Relaxed structures: Ti5Ga6

In Ti5Ga6, every Ti atom was replaced by Zr, Nb, Hf or Ta. Each began in the structure of Ti5Ga6, and the atoms and the lattice relaxed within its symmetry.

Ti5Ga6 (Cmmm), relaxed in r2SCAN (VASP):
{"group": "Cmmm", "cell": {"a": 4.026, "b": 27.844, "c": 3.103}, "sites": [["Ga", "4i", 0, 0.2779, 0], ["Ga", "4j", 0, 0.0947, 0.5], ["Ga", "4j", 0, 0.4568, 0.5], ["Ti", "2a", 0, 0, 0], ["Ti", "4i", 0, 0.373, 0], ["Ti", "4j", 0, 0.1899, 0.5]]}

Ti5Ga6 (Cmmm), relaxed in PBEsol (GPAW):
{"group": "Cmmm", "cell": {"a": 4.042, "b": 27.84, "c": 3.055}, "sites": [["Ga", "4i", 0, 0.2782, 0], ["Ga", "4j", 0, 0.0954, 0.5], ["Ga", "4j", 0, 0.4566, 0.5], ["Ti", "2a", 0, 0, 0], ["Ti", "4i", 0, 0.3726, 0], ["Ti", "4j", 0, 0.1899, 0.5]]}

Zr5Ga6 (Cmmm), relaxed in PBEsol (GPAW):
{"group": "Cmmm", "cell": {"a": 3.878, "b": 27.663, "c": 3.798}, "sites": [["Ga", "4i", 0, 0.2797, 0], ["Ga", "4j", 0, 0.0959, 0.5], ["Ga", "4j", 0, 0.4576, 0.5], ["Zr", "2a", 0, 0, 0], ["Zr", "4i", 0, 0.3803, 0], ["Zr", "4j", 0, 0.1962, 0.5]]}

Nb5Ga6 (Cmmm), relaxed in PBEsol (GPAW):
{"group": "Cmmm", "cell": {"a": 3.843, "b": 27.181, "c": 3.416}, "sites": [["Ga", "4i", 0, 0.2787, 0], ["Ga", "4j", 0, 0.0961, 0.5], ["Ga", "4j", 0, 0.457, 0.5], ["Nb", "2a", 0, 0, 0], ["Nb", "4i", 0, 0.3751, 0], ["Nb", "4j", 0, 0.1926, 0.5]]}

Hf5Ga6 (Cmmm), relaxed in PBEsol (GPAW):
{"group": "Cmmm", "cell": {"a": 3.852, "b": 27.502, "c": 3.756}, "sites": [["Ga", "4i", 0, 0.2795, 0], ["Ga", "4j", 0, 0.0961, 0.5], ["Ga", "4j", 0, 0.4575, 0.5], ["Hf", "2a", 0, 0, 0], ["Hf", "4i", 0, 0.3792, 0], ["Hf", "4j", 0, 0.1956, 0.5]]}

Ta5Ga6 (Cmmm), relaxed in PBEsol (GPAW):
{"group": "Cmmm", "cell": {"a": 4.446, "b": 28.014, "c": 2.841}, "sites": [["Ga", "4i", 0, 0.2759, 0], ["Ga", "4j", 0, 0.0914, 0.5], ["Ga", "4j", 0, 0.4567, 0.5], ["Ta", "2a", 0, 0, 0], ["Ta", "4i", 0, 0.3707, 0], ["Ta", "4j", 0, 0.187, 0.5]]}

Hf5Ga6 (Cmmm), held on the lattice of Ti5Ga6, relaxed in r2SCAN (VASP):
{"group": "Cmmm", "cell": {"a": 4.026, "b": 27.844, "c": 3.103}, "sites": [["Ga", "4i", 0, 0.2766, 0], ["Ga", "4j", 0, 0.091, 0.5], ["Ga", "4j", 0, 0.4577, 0.5], ["Hf", "2a", 0, 0, 0], ["Hf", "4i", 0, 0.3749, 0], ["Hf", "4j", 0, 0.1899, 0.5]]}

Hf5Ga6 (Cmmm), held on the lattice of Ti5Ga6, relaxed in PBEsol (GPAW):
{"group": "Cmmm", "cell": {"a": 4.042, "b": 27.841, "c": 3.055}, "sites": [["Ga", "4i", 0, 0.2766, 0], ["Ga", "4j", 0, 0.0912, 0.5], ["Ga", "4j", 0, 0.4575, 0.5], ["Hf", "2a", 0, 0, 0], ["Hf", "4i", 0, 0.3744, 0], ["Hf", "4j", 0, 0.1895, 0.5]]}
